Relaxed structures: Pm-3m CoGa(110) on Pm-3m YPd3(110)

6 cells of CoGa(110) on 3 of YPd3(110), with [1-1-2] along [1-11]; the film is strained by +1.8% and +1.8% in the plane and −1.2% along its normal. The learned potential PET-MAD placed the film on the substrate, for up to three pairs of terminations. DFT then relaxed up to 6 Å on each side of the interface, with the rest of the substrate held and the rest of the film rigid, and the same atoms of each slab alone.

The interface (36 Co, 36 Ga, 36 Pd and 12 Y atoms), relaxed in r2SCAN+rVV10:
120
Lattice="4.083 5.7742 0 -8.1659 5.7742 0 0 0 35.84" pbc="T T F"
Y 0.001 0.006 6.965
Pd -4.082 2.888 7.021
Pd 0.001 2.888 7.021
Y -4.082 5.781 6.965
Y 0.001 5.781 6.965
Pd -4.082 8.662 7.021
Pd -6.123 4.348 8.28
Pd -2.04 4.348 8.28
Pd 2.043 4.348 8.28
Pd -6.124 7.204 8.28
Pd -2.042 7.204 8.28
Pd 2.042 7.204 8.28
Pd 0.001 0.004 9.744
Pd -4.082 5.779 9.744
Pd 0.001 5.779 9.744
Y -4.085 2.89 9.801
Y -0.002 2.89 9.801
Y -4.085 8.664 9.801
Pd -2.041 1.443 11.222
Pd -6.125 4.334 11.22
Pd -2.042 4.334 11.22
Pd 2.041 4.334 11.22
Pd -6.124 7.217 11.222
Pd -2.041 7.217 11.222
Y 0 0 12.661
Pd -4.083 2.887 12.695
Pd -0.006 2.886 12.658
Y -4.081 5.766 12.666
Y -0.002 5.783 12.666
Pd -4.078 8.663 12.658
Pd 2.036 4.328 14.049
Pd -6.12 7.218 14.05
Pd -2.044 1.48 14.104
Pd -2.051 4.315 14.075
Pd -2.033 7.231 14.076
Pd -2.04 10.067 14.104
Y 0.032 2.896 15.54
Pd -4.09 5.726 15.533
Pd 0.006 5.819 15.532
Pd 4.082 5.772 15.516
Y -4.117 8.648 15.542
Y -0.001 8.659 15.702
Pd -1.963 4.406 16.822
Pd 2.027 4.425 16.808
Pd -6.114 7.117 16.808
Pd -2.121 7.135 16.822
Pd -6.199 4.432 16.917
Pd 2.115 7.111 16.917
Ga -4.603 4.81 18.743
Ga 0.522 6.726 18.743
Ga -0.536 1.919 18.796
Ga -6.124 8.656 18.785
Ga -3.544 9.617 18.798
Co -2.695 3.249 18.948
Co -0.003 4.315 18.908
Ga -2.041 5.769 18.894
Co -4.08 7.221 18.908
Co -1.387 8.287 18.949
Co 2.687 5.391 19.017
Co -6.767 6.145 19.017
Ga -1.346 3.817 20.839
Ga 1.332 4.813 20.85
Ga -2.736 7.718 20.839
Co 0.711 2.389 20.873
Co -6.111 4.325 20.897
Co -3.387 5.277 20.88
Co -0.695 6.258 20.88
Ga -5.414 6.723 20.85
Co 2.03 7.21 20.897
Ga 0.001 8.655 20.856
Co -4.792 9.146 20.874
Ga -4.082 11.542 20.89
Ga -0.681 1.916 22.831
Co -2.719 3.369 22.845
Co -0.004 4.324 22.838
Ga -4.763 4.801 22.838
Ga -2.041 5.767 22.839
Ga 0.681 6.733 22.838
Co -4.078 7.211 22.838
Co -1.363 8.165 22.845
Ga -6.124 8.655 22.84
Ga -3.401 9.619 22.831
Co 2.715 5.278 22.854
Co -6.797 6.257 22.854
Co 0.681 2.399 24.811
Ga -1.361 3.843 24.83
Ga 1.361 4.805 24.83
Co -3.402 5.286 24.811
Co -0.68 6.248 24.811
Ga -5.444 6.73 24.83
Co 2.042 7.211 24.811
Ga -2.722 7.692 24.83
Ga 0.001 8.655 24.83
Co -4.763 9.136 24.811
Co -2.041 10.098 24.811
Ga -4.082 11.542 24.83
Ga -0.68 1.917 26.8
Co -2.722 3.36 26.763
Co 0 4.322 26.763
Ga -4.763 4.804 26.8
Co 2.722 5.285 26.763
Ga -2.041 5.766 26.8
Co -6.805 6.247 26.763
Ga 0.681 6.729 26.8
Co -4.083 7.209 26.763
Co -1.361 8.172 26.763
Ga -6.124 8.653 26.8
Ga -3.402 9.616 26.8
Co 0.68 2.398 28.667
Co -3.402 5.285 28.667
Co -0.681 6.248 28.667
Co 2.041 7.21 28.667
Co -4.764 9.134 28.667
Co -2.042 10.097 28.667
Ga -1.361 3.841 28.925
Ga 1.361 4.804 28.925
Ga -5.444 6.729 28.925
Ga -2.722 7.691 28.925
Ga 0 8.653 28.925
Ga -4.083 11.54 28.925

The strained slab of Pm-3m CoGa(110) alone (36 Co and 36 Ga atoms), relaxed in r2SCAN+rVV10:
72
Lattice="4.083 5.7742 0 -8.1659 5.7742 0 0 0 24" pbc="T T F"
Ga -0.681 1.917 6.872
Ga -4.764 4.804 6.872
Ga -2.042 5.766 6.872
Ga 0.68 6.729 6.872
Ga -6.125 8.654 6.872
Ga -3.403 9.616 6.872
Co -2.723 3.36 7.147
Co 0 4.323 7.147
Co 2.721 5.285 7.147
Co -6.806 6.248 7.147
Co -4.084 7.21 7.147
Co -1.362 8.172 7.147
Co 0.68 2.398 9.048
Ga -1.362 3.841 9.018
Ga 1.36 4.804 9.019
Co -3.403 5.285 9.048
Co -0.681 6.247 9.048
Ga -5.445 6.728 9.018
Co 2.041 7.21 9.048
Ga -2.723 7.691 9.018
Ga -0.001 8.654 9.018
Co -4.764 9.134 9.048
Co -2.042 10.097 9.048
Ga -4.084 11.54 9.018
Ga -0.682 1.918 10.996
Co -2.723 3.361 11.013
Co -0.001 4.324 11.012
Ga -4.764 4.805 10.996
Co 2.721 5.286 11.013
Ga -2.042 5.767 10.996
Co -6.806 6.248 11.012
Ga 0.679 6.73 10.996
Co -4.084 7.21 11.013
Co -1.362 8.173 11.013
Ga -6.125 8.654 10.996
Ga -3.404 9.617 10.996
Co 0.679 2.399 12.975
Ga -1.362 3.842 12.994
Ga 1.36 4.805 12.994
Co -3.404 5.286 12.975
Co -0.682 6.248 12.975
Ga -5.445 6.729 12.994
Co 2.04 7.21 12.975
Ga -2.723 7.692 12.994
Ga -0.001 8.654 12.994
Co -4.764 9.135 12.975
Co -2.043 10.098 12.975
Ga -4.084 11.541 12.994
Co -2.723 3.359 14.928
Co -0.001 4.322 14.928
Co 2.721 5.284 14.928
Co -6.806 6.246 14.928
Co -4.084 7.209 14.928
Co -1.362 8.171 14.928
Ga -0.681 1.916 14.964
Ga -4.764 4.803 14.964
Ga -2.042 5.766 14.964
Ga 0.679 6.728 14.964
Ga -6.125 8.653 14.964
Ga -3.403 9.615 14.964
Co 0.679 2.398 16.831
Co -3.404 5.285 16.831
Co -0.682 6.247 16.831
Co 2.04 7.209 16.831
Co -4.765 9.134 16.831
Co -2.043 10.097 16.831
Ga -1.363 3.841 17.089
Ga 1.359 4.803 17.089
Ga -5.446 6.728 17.089
Ga -2.724 7.691 17.089
Ga -0.002 8.653 17.089
Ga -4.085 11.54 17.089

The interface (36 Co, 36 Ga, 36 Pd and 12 Y atoms), relaxed in r2SCAN+rVV10:
120
Lattice="4.083 5.7742 0 -8.1659 5.7742 0 0 0 35.84" pbc="T T F"
Pd -6.125 6.857 6.512
Pd -2.042 6.857 6.512
Pd 2.041 6.858 6.512
Y 0.001 2.859 7.609
Y -4.082 8.633 7.609
Y 0.001 8.633 7.609
Pd -4.082 5.712 7.846
Pd 0.001 5.712 7.846
Pd -4.082 11.486 7.846
Pd -2.042 4.304 9.111
Pd 2.041 4.304 9.111
Pd -2.042 10.078 9.111
Pd -2.041 1.471 9.179
Pd -6.124 7.245 9.179
Pd -2.041 7.245 9.179
Pd -4.083 2.91 10.549
Pd 0 2.91 10.549
Pd -4.083 8.684 10.549
Y 0 0.005 10.615
Y -4.083 5.779 10.615
Y 0 5.779 10.615
Pd -2.041 1.444 12.024
Pd -6.124 4.331 12.024
Pd -2.042 4.331 12.024
Pd 2.042 4.331 12.024
Pd -6.125 7.218 12.024
Pd -2.042 7.218 12.024
Y -4.086 2.898 13.438
Y 0.003 2.893 13.416
Pd 0.013 0.022 13.521
Pd -4.07 5.803 13.524
Pd -0.016 5.808 13.502
Y -4.08 8.672 13.45
Pd -2.044 4.414 14.836
Pd 2.058 4.411 14.813
Pd -2.025 1.432 14.904
Pd -6.117 4.414 14.862
Pd -6.11 7.203 14.903
Pd -2.067 7.288 14.969
Pd 0.049 2.762 16.215
Pd -3.989 2.859 16.269
Pd -4.169 8.624 16.339
Y -0.06 5.846 16.42
Y -4.079 5.849 16.519
Y -8.128 5.797 16.561
Pd 1.943 4.089 17.431
Pd -1.9 3.92 17.459
Pd -1.99 9.598 17.467
Ga -0.75 1.857 19.117
Ga -2.116 5.687 19.207
Ga -3.7 9.449 19.194
Ga -4.8 4.698 19.34
Ga 0.596 6.649 19.291
Ga -6.242 8.336 19.269
Co 0.003 4.269 19.366
Co -6.95 6.031 19.387
Co -4.147 7.058 19.399
Co -1.428 8.024 19.431
Co -2.864 3.169 19.541
Co 2.619 5.308 19.462
Co 0.595 2.253 21.325
Ga -1.408 3.719 21.296
Ga 1.276 4.678 21.328
Ga -5.536 6.569 21.302
Ga -2.822 7.563 21.312
Co -4.871 8.998 21.34
Ga -4.167 11.409 21.339
Co -3.472 5.143 21.357
Co -0.793 6.108 21.351
Co 1.972 7.099 21.363
Ga -0.13 8.505 21.382
Co -2.158 9.951 21.35
Ga -0.765 1.785 23.304
Co -2.802 3.234 23.317
Co -0.087 4.186 23.31
Ga -4.862 4.664 23.298
Co 2.629 5.147 23.32
Ga -2.131 5.63 23.309
Co -6.893 6.114 23.315
Ga 0.593 6.596 23.299
Co -4.18 7.068 23.306
Co -1.466 8.028 23.332
Ga -6.218 8.513 23.297
Ga -3.502 9.477 23.301
Co 0.589 2.26 25.279
Ga -1.453 3.704 25.298
Ga 1.269 4.666 25.298
Co -3.494 5.147 25.279
Co -0.772 6.11 25.279
Ga -5.536 6.591 25.298
Co 1.95 7.072 25.279
Ga -2.814 7.553 25.298
Ga -0.092 8.516 25.298
Co -4.855 8.997 25.279
Co -2.133 9.959 25.279
Ga -4.175 11.403 25.298
Co -2.814 3.221 27.232
Co -0.092 4.183 27.232
Co 2.63 5.146 27.232
Co -6.897 6.108 27.232
Co -4.175 7.07 27.232
Co -1.453 8.033 27.232
Ga -0.772 1.778 27.268
Ga -4.855 4.665 27.268
Ga -2.133 5.627 27.268
Ga 0.589 6.59 27.268
Ga -6.216 8.514 27.268
Ga -3.494 9.477 27.268
Co 0.588 2.259 29.135
Co -3.495 5.146 29.135
Co -0.773 6.109 29.135
Co 1.949 7.071 29.135
Co -4.856 8.996 29.135
Co -2.134 9.958 29.135
Ga -1.453 3.703 29.393
Ga 1.269 4.665 29.393
Ga -5.536 6.59 29.393
Ga -2.814 7.552 29.393
Ga -0.092 8.514 29.393
Ga -4.175 11.402 29.393

The interface (36 Co, 36 Ga, 36 Pd and 12 Y atoms), relaxed in r2SCAN+rVV10:
120
Lattice="4.083 5.7742 0 -8.1659 5.7742 0 0 0 35.84" pbc="T T F"
Pd -6.124 4.382 6.8
Pd -2.041 4.382 6.8
Pd 2.042 4.382 6.8
Pd -6.122 7.175 6.799
Pd -2.039 7.175 6.799
Pd 2.044 7.175 6.799
Pd 0.003 0.005 8.105
Y -4.082 2.891 8.055
Y 0.002 2.891 8.055
Pd -4.08 5.779 8.105
Pd 0.003 5.779 8.105
Y -4.082 8.666 8.055
Pd -2.041 1.462 9.558
Pd -2.041 4.317 9.558
Pd 2.042 4.317 9.558
Pd -6.124 7.236 9.558
Pd -2.041 7.236 9.558
Pd -2.041 10.091 9.558
Y 0.001 0.002 10.933
Y -4.082 5.776 10.933
Y 0.001 5.776 10.933
Pd -4.083 2.89 10.98
Pd 0 2.89 10.98
Pd -4.083 8.664 10.98
Pd -6.119 4.341 12.42
Pd -2.042 4.341 12.407
Pd 2.044 4.34 12.421
Pd -6.13 7.208 12.42
Pd -2.044 7.209 12.421
Pd 2.043 7.209 12.407
Y -4.087 2.889 13.807
Y 0.003 2.883 13.808
Pd -4.084 5.784 13.847
Pd 0 5.774 13.817
Y -4.084 8.661 13.803
Pd -4.083 11.537 13.846
Pd -2.043 4.332 15.252
Pd 2.042 4.268 15.322
Pd -6.143 7.244 15.307
Pd 2.043 7.212 15.252
Pd -2.045 7.275 15.319
Pd -2.024 10.075 15.305
Y -4.117 5.798 16.625
Y -0.003 5.774 16.562
Y -4.054 11.515 16.622
Pd -3.845 2.909 16.849
Pd -0.233 2.857 16.849
Pd -4.081 8.657 16.853
Ga -5.542 8.165 18.803
Ga -2.612 9.138 18.801
Ga 0.04 1.512 19.048
Co -2.038 2.876 18.981
Co 0.662 3.972 19.033
Ga -4.113 4.244 19.049
Ga -1.483 5.256 18.992
Co -6.12 5.764 19.037
Ga 1.493 6.271 18.99
Co -0.651 7.556 19.034
Co -3.407 6.758 19.076
Co -4.747 10.546 19.076
Co -1.333 0.956 21.037
Ga -0.681 3.371 20.953
Ga 2.043 4.311 20.98
Co -2.741 4.798 21.037
Co 0.005 5.764 21.027
Ga -4.771 6.257 20.973
Ga -2.033 7.217 20.98
Co -6.771 7.7 21.017
Ga 0.69 8.157 20.954
Co -4.078 8.651 20.983
Co -1.385 9.603 21.017
Ga -3.385 11.045 20.973
Ga 0.02 1.44 22.968
Co -2.037 2.877 22.963
Co 0.684 3.836 22.97
Ga -4.093 4.313 22.968
Co 3.404 4.813 22.97
Ga -1.353 5.282 22.968
Co -6.12 5.764 22.975
Ga 1.363 6.245 22.968
Co -3.395 6.714 22.97
Co -0.674 7.691 22.97
Ga -5.423 8.176 22.962
Ga -2.734 9.126 22.962
Co -2.717 4.801 24.937
Co 0.005 5.764 24.937
Co 2.727 6.726 24.937
Co -6.8 7.688 24.937
Co -4.078 8.651 24.937
Co -1.356 9.613 24.937
Ga -0.676 3.358 24.956
Ga 2.046 4.32 24.956
Ga -4.759 6.245 24.956
Ga -2.037 7.207 24.956
Ga 0.685 8.17 24.956
Ga -3.398 11.057 24.956
Ga 0.005 1.432 26.926
Co -2.037 2.875 26.889
Co 0.685 3.837 26.889
Ga -4.078 4.319 26.926
Ga -1.356 5.281 26.926
Co -6.12 5.762 26.889
Ga 1.366 6.244 26.926
Co -3.398 6.724 26.889
Co -0.676 7.687 26.889
Ga -5.439 8.168 26.926
Ga -2.717 9.131 26.926
Co -4.759 10.574 26.889
Co -2.718 4.8 28.793
Co 0.004 5.763 28.793
Co 2.726 6.725 28.793
Co -6.801 7.687 28.793
Co -4.079 8.65 28.793
Co -1.357 9.612 28.793
Ga -0.676 3.357 29.051
Ga 2.046 4.319 29.051
Ga -4.759 6.244 29.051
Ga -2.037 7.206 29.051
Ga 0.685 8.168 29.051
Ga -3.398 11.056 29.051
